Relaxed structures: Fm-3m Au(111) on P-43m Cu3TaS4(110)

17 cells of Au(111) on 3 of Cu3TaS4(110), with [2-31] along [1-10]; the film is strained by +2.4% and −1.1% in the plane and −0.9% along its normal. The learned potential PET-MAD placed the film on the substrate, for up to three pairs of terminations. DFT then relaxed up to 6 Å on each side of the interface, with the rest of the substrate held and the rest of the film rigid, and the same atoms of each slab alone.

The interface (Au85Cu45S60Ta15), relaxed in r2SCAN+rVV10:
205
Lattice="0 7.7047 0 -16.3441 0 0 0 0 44.8" pbc="T T F"
S -12.173 4.212 7.072
S -6.725 4.212 7.072
S -1.277 4.212 7.072
Cu -13.375 6 7.523
Cu -7.926 6 7.523
Cu -2.478 6 7.523
S -14.979 2.035 8.931
S -9.53 2.035 8.931
S -4.082 2.035 8.931
Ta -13.603 3.852 8.887
Ta -8.155 3.852 8.887
Ta -2.707 3.852 8.887
Cu -16.328 3.923 8.986
Cu -10.88 3.923 8.986
Cu -5.432 3.923 8.986
S -14.942 5.798 9.073
S -9.494 5.798 9.073
S -4.046 5.798 9.073
Cu -13.691 1.918 10.848
Cu -8.243 1.918 10.848
Cu -2.795 1.918 10.848
S -12.308 3.804 10.803
S -6.86 3.804 10.803
S -1.412 3.804 10.803
Cu -13.566 5.724 10.924
Cu -8.118 5.724 10.924
Cu -2.67 5.724 10.924
S -12.291 7.703 10.922
S -6.843 7.703 10.922
S -1.395 7.703 10.922
Ta -13.62 0 12.802
Cu -10.896 0 12.802
Ta -8.172 0 12.802
Cu -5.448 0 12.802
Ta -2.724 0 12.802
Cu 0 0 12.802
S -14.953 1.885 12.802
S -9.505 1.885 12.802
S -4.057 1.885 12.802
S -14.953 5.819 12.802
S -9.505 5.819 12.802
S -4.057 5.819 12.802
S -12.287 0 14.688
S -6.839 0 14.688
S -1.391 0 14.688
Cu -13.62 1.926 14.728
Cu -8.172 1.926 14.728
Cu -2.724 1.926 14.728
Cu -13.62 5.779 14.728
Cu -8.172 5.779 14.728
Cu -2.724 5.779 14.728
S -12.287 3.852 14.769
S -6.839 3.852 14.769
S -1.391 3.852 14.769
S -14.953 1.967 16.654
S -9.505 1.967 16.654
S -4.057 1.967 16.654
Ta -13.62 3.852 16.654
Cu -10.896 3.852 16.654
Ta -8.172 3.852 16.654
Cu -5.448 3.852 16.654
Ta -2.724 3.852 16.654
Cu 0 3.852 16.654
S -14.953 5.738 16.654
S -9.505 5.738 16.654
S -4.057 5.738 16.654
S -12.287 3.852 18.54
S -6.839 3.852 18.54
S -1.391 3.852 18.54
S -12.287 0 18.621
S -6.839 0 18.621
S -1.391 0 18.621
Cu -13.62 1.926 18.581
Cu -8.172 1.926 18.581
Cu -2.724 1.926 18.581
Cu -13.62 5.779 18.581
Cu -8.172 5.779 18.581
Cu -2.724 5.779 18.581
Ta -13.62 0 20.507
Cu -10.896 0 20.507
Ta -8.172 0 20.507
Cu -5.448 0 20.507
Ta -2.724 0 20.507
Cu 0 0 20.507
S -14.953 1.885 20.507
S -9.505 1.885 20.507
S -4.057 1.885 20.507
S -14.953 5.819 20.507
S -9.505 5.819 20.507
S -4.057 5.819 20.507
S -12.284 0.002 22.388
S -6.835 0.004 22.388
S -1.394 0.006 22.393
Cu -13.659 1.919 22.434
Cu -8.181 1.939 22.445
Cu -2.776 1.919 22.44
S -12.324 3.824 22.427
S -1.429 3.844 22.413
Cu -13.589 5.763 22.43
Cu -8.145 5.76 22.411
Cu -2.712 5.775 22.44
S -6.845 3.856 22.481
Cu -16.271 3.879 24.139
Cu -10.845 3.813 24.16
S -14.948 1.997 24.335
Cu -5.4 3.911 24.28
S -9.545 5.745 24.254
S -9.447 1.995 24.364
S -4.057 2.009 24.363
Ta -13.575 3.815 24.386
Ta -2.677 3.824 24.367
Ta -8.149 3.873 24.4
S -14.867 5.761 24.366
S -3.982 5.757 24.399
S -12.085 3.882 26.127
S -1.177 3.951 26.104
S -6.733 4.161 26.183
Cu -2.809 5.679 26.345
Cu -13.696 5.883 26.287
Cu -8.609 5.961 26.252
Au -9.272 0.19 27.951
Au -12.211 7.424 28.03
Au -15.069 7.105 28.103
Au -6.368 0.738 28.201
Au -3.458 1.174 28.202
Au -11.13 2.309 28.192
Au -0.533 1.662 28.278
Au -14.04 1.999 28.274
Au -8.335 2.865 28.251
Au -5.343 3.337 28.292
Au -2.572 3.905 28.347
Au -15.841 4.381 28.292
Au -10.139 5.236 28.29
Au -4.447 6.246 28.25
Au -1.546 6.749 28.287
Au -13.042 4.731 28.445
Au -7.289 5.815 28.39
Au -13.622 0.388 30.609
Au -10.766 0.828 30.553
Au -7.915 1.314 30.605
Au -5.022 1.777 30.62
Au -2.127 2.244 30.617
Au -15.576 2.704 30.625
Au -12.67 3.075 30.637
Au -9.839 3.57 30.588
Au -6.961 4.038 30.601
Au -4.086 4.529 30.62
Au -1.168 4.978 30.612
Au -14.643 5.437 30.645
Au -11.728 5.858 30.638
Au -5.965 6.78 30.646
Au -0.171 7.687 30.616
Au -8.882 6.326 30.661
Au -3.079 7.24 30.658
Au -4.655 0.129 32.952
Au -1.771 0.582 32.952
Au -15.231 1.036 32.952
Au -12.346 1.489 32.952
Au -9.462 1.942 32.952
Au -6.578 2.395 32.952
Au -3.694 2.848 32.952
Au -0.809 3.302 32.952
Au -14.269 3.755 32.952
Au -11.385 4.208 32.952
Au -8.501 4.661 32.952
Au -5.616 5.114 32.952
Au -2.732 5.568 32.952
Au -16.192 6.021 32.952
Au -13.308 6.474 32.952
Au -10.424 6.927 32.952
Au -7.539 7.38 32.952
Au -9.132 0.288 35.3
Au -6.248 0.741 35.3
Au -3.364 1.194 35.3
Au -0.479 1.648 35.3
Au -13.939 2.101 35.3
Au -11.055 2.554 35.3
Au -8.171 3.007 35.3
Au -5.287 3.461 35.3
Au -2.402 3.914 35.3
Au -15.862 4.367 35.3
Au -12.978 4.82 35.3
Au -10.094 5.274 35.3
Au -7.209 5.727 35.3
Au -4.325 6.18 35.3
Au -1.441 6.633 35.3
Au -14.901 7.086 35.3
Au -12.016 7.54 35.3
Au -13.612 0.441 37.703
Au -10.727 0.894 37.703
Au -7.843 1.348 37.703
Au -4.959 1.801 37.703
Au -2.075 2.254 37.703
Au -15.535 2.707 37.703
Au -12.65 3.16 37.703
Au -9.766 3.614 37.703
Au -6.882 4.067 37.703
Au -3.998 4.52 37.703
Au -1.113 4.973 37.703
Au -14.573 5.427 37.703
Au -11.689 5.88 37.703
Au -8.805 6.333 37.703
Au -5.92 6.786 37.703
Au -3.036 7.239 37.703
Au -0.152 7.693 37.703

The strained slab of Fm-3m Au(111) alone (Au85), relaxed in r2SCAN+rVV10:
85
Lattice="0 7.7047 0 -16.3441 0 0 0 0 23.04" pbc="T T F"
Au -9.248 0.263 6.833
Au -6.363 0.716 6.833
Au -3.479 1.168 6.833
Au -0.595 1.619 6.833
Au -14.055 2.073 6.833
Au -11.171 2.527 6.833
Au -8.287 2.982 6.833
Au -5.402 3.435 6.833
Au -2.518 3.887 6.833
Au -15.978 4.338 6.833
Au -13.093 4.792 6.833
Au -10.209 5.247 6.833
Au -7.325 5.702 6.833
Au -4.44 6.154 6.833
Au -1.556 6.606 6.833
Au -15.017 7.058 6.833
Au -12.132 7.512 6.833
Au -13.695 0.417 9.2
Au -10.811 0.871 9.2
Au -7.926 1.325 9.2
Au -5.042 1.778 9.2
Au -2.157 2.231 9.2
Au -15.617 2.683 9.2
Au -12.733 3.136 9.2
Au -9.849 3.59 9.2
Au -6.965 4.044 9.2
Au -4.08 4.497 9.2
Au -1.196 4.95 9.2
Au -14.656 5.402 9.2
Au -11.772 5.856 9.2
Au -8.888 6.31 9.2
Au -6.003 6.763 9.2
Au -3.119 7.216 9.2
Au -0.235 7.669 9.2
Au -4.681 0.128 11.524
Au -1.796 0.581 11.524
Au -15.256 1.035 11.524
Au -12.372 1.488 11.524
Au -9.488 1.941 11.524
Au -6.604 2.394 11.524
Au -3.719 2.847 11.524
Au -0.835 3.301 11.524
Au -14.295 3.754 11.524
Au -11.411 4.207 11.524
Au -8.527 4.66 11.524
Au -5.642 5.114 11.524
Au -2.758 5.567 11.524
Au -16.218 6.02 11.524
Au -13.334 6.473 11.524
Au -10.449 6.926 11.524
Au -7.565 7.38 11.524
Au -9.158 0.287 13.873
Au -6.274 0.74 13.873
Au -3.389 1.194 13.873
Au -0.505 1.647 13.873
Au -13.965 2.1 13.873
Au -11.081 2.553 13.873
Au -8.197 3.006 13.873
Au -5.312 3.46 13.873
Au -2.428 3.913 13.873
Au -15.888 4.366 13.873
Au -13.004 4.819 13.873
Au -10.119 5.273 13.873
Au -7.235 5.726 13.873
Au -4.351 6.179 13.873
Au -1.467 6.632 13.873
Au -14.927 7.085 13.873
Au -12.042 7.539 13.873
Au -13.638 0.44 16.275
Au -10.753 0.893 16.275
Au -7.869 1.347 16.275
Au -4.985 1.8 16.275
Au -2.1 2.253 16.275
Au -15.56 2.706 16.275
Au -12.676 3.16 16.275
Au -9.792 3.613 16.275
Au -6.908 4.066 16.275
Au -4.023 4.519 16.275
Au -1.139 4.972 16.275
Au -14.599 5.426 16.275
Au -11.715 5.879 16.275
Au -8.831 6.332 16.275
Au -5.946 6.785 16.275
Au -3.062 7.239 16.275
Au -0.178 7.692 16.275
